Relaxed structures: Sb(0001) on ZnO(10−10) (wurtzite structure)

The metal film is strained to fit the substrate, and the learned potential PET-MAD placed it. DFT then relaxed the substrate's upper half and the film's two nearest planes, with the rest of the film rigid.

The substrate's slab alone (36 O and 36 Zn atoms), relaxed in r2SCAN+rVV10:
72
Lattice="6.4503 5.1955 0 -6.4503 10.391 0 0 0 29.0542" pbc="T T F"
O 0 1.986 5.5
O -3.225 7.181 5.5
O 0 7.181 5.5
O 3.226 7.181 5.5
O -3.225 12.377 5.5
O 0 12.377 5.5
Zn -0.003 0.167 5.77
Zn -3.228 5.362 5.77
Zn -0.003 5.362 5.77
Zn 3.222 5.362 5.77
Zn -3.228 10.557 5.77
Zn -0.003 10.558 5.77
Zn 1.613 2.583 6.318
Zn -1.612 7.779 6.318
Zn 1.613 7.779 6.318
Zn 4.839 7.779 6.318
Zn -1.612 12.974 6.318
Zn 1.613 12.974 6.318
O -1.615 4.55 6.381
O 1.61 4.55 6.381
O 4.835 4.55 6.381
O -4.84 9.746 6.381
O -1.615 9.746 6.381
O 1.61 9.746 6.381
O 1.612 1.973 8.28
Zn -1.613 5.197 8.28
Zn 1.612 5.197 8.28
Zn 4.838 5.197 8.28
O -1.613 7.169 8.28
O 1.612 7.169 8.28
O 4.838 7.169 8.28
Zn -4.838 10.393 8.28
Zn -1.613 10.393 8.28
Zn 1.612 10.393 8.28
O -1.613 12.364 8.28
O 1.612 12.364 8.28
Zn -0.001 2.618 9.129
Zn 3.224 2.618 9.129
Zn -3.226 7.813 9.129
Zn -0.001 7.813 9.129
Zn 3.224 7.813 9.129
Zn -0.001 13.009 9.129
O -0.001 4.583 9.18
O 3.225 4.583 9.18
O -3.226 9.779 9.18
O -0.001 9.778 9.18
O 3.225 9.778 9.18
O -0.001 14.974 9.18
O 0 1.987 11.044
O -3.225 7.182 11.044
O 0 7.182 11.044
O 3.225 7.182 11.044
O -3.225 12.378 11.044
O 0 12.378 11.044
Zn -0.001 0.02 11.136
Zn -3.226 5.216 11.136
Zn -0.001 5.216 11.136
Zn 3.224 5.216 11.136
Zn -3.226 10.411 11.136
Zn -0.001 10.411 11.136
Zn -1.613 2.797 11.658
Zn 1.613 2.797 11.658
Zn -4.838 7.993 11.658
Zn -1.613 7.993 11.658
Zn 1.613 7.993 11.658
Zn -1.613 13.188 11.658
O -1.613 4.617 11.955
O 1.612 4.617 11.955
O 4.837 4.617 11.955
O -4.838 9.812 11.955
O -1.613 9.812 11.955
O 1.612 9.812 11.955

The strained film alone (36 Sb atoms), relaxed in r2SCAN+rVV10:
36
Lattice="6.4503 5.1955 0 -6.4503 10.391 0 0 0 29.0542" pbc="T T F"
Sb 2.219 4.076 14.22
Sb -2.081 5.808 14.22
Sb 5.444 6.674 14.22
Sb 1.144 8.406 14.22
Sb -3.156 10.137 14.22
Sb 0.069 12.735 14.22
Sb -0.274 3.832 15.703
Sb 2.952 6.43 15.703
Sb -1.349 8.162 15.703
Sb -5.649 9.894 15.703
Sb 1.877 10.759 15.703
Sb -2.424 12.491 15.703
Sb 1.358 2.073 18.017
Sb 4.583 4.671 18.017
Sb 0.283 6.402 18.017
Sb -4.018 8.134 18.017
Sb 3.508 9 18.017
Sb -0.793 10.732 18.017
Sb 2.074 4.382 19.528
Sb -2.226 6.114 19.528
Sb 5.3 6.98 19.528
Sb 0.999 8.712 19.528
Sb -3.301 10.443 19.528
Sb -0.076 13.041 19.528
Sb -0.434 4.093 21.799
Sb 2.791 6.691 21.799
Sb -1.509 8.423 21.799
Sb -5.809 10.155 21.799
Sb 1.716 11.021 21.799
Sb -2.584 12.752 21.799
Sb 1.358 2.073 23.309
Sb 4.583 4.671 23.309
Sb 0.283 6.402 23.309
Sb -4.018 8.134 23.309
Sb 3.508 9 23.309
Sb -0.793 10.732 23.309
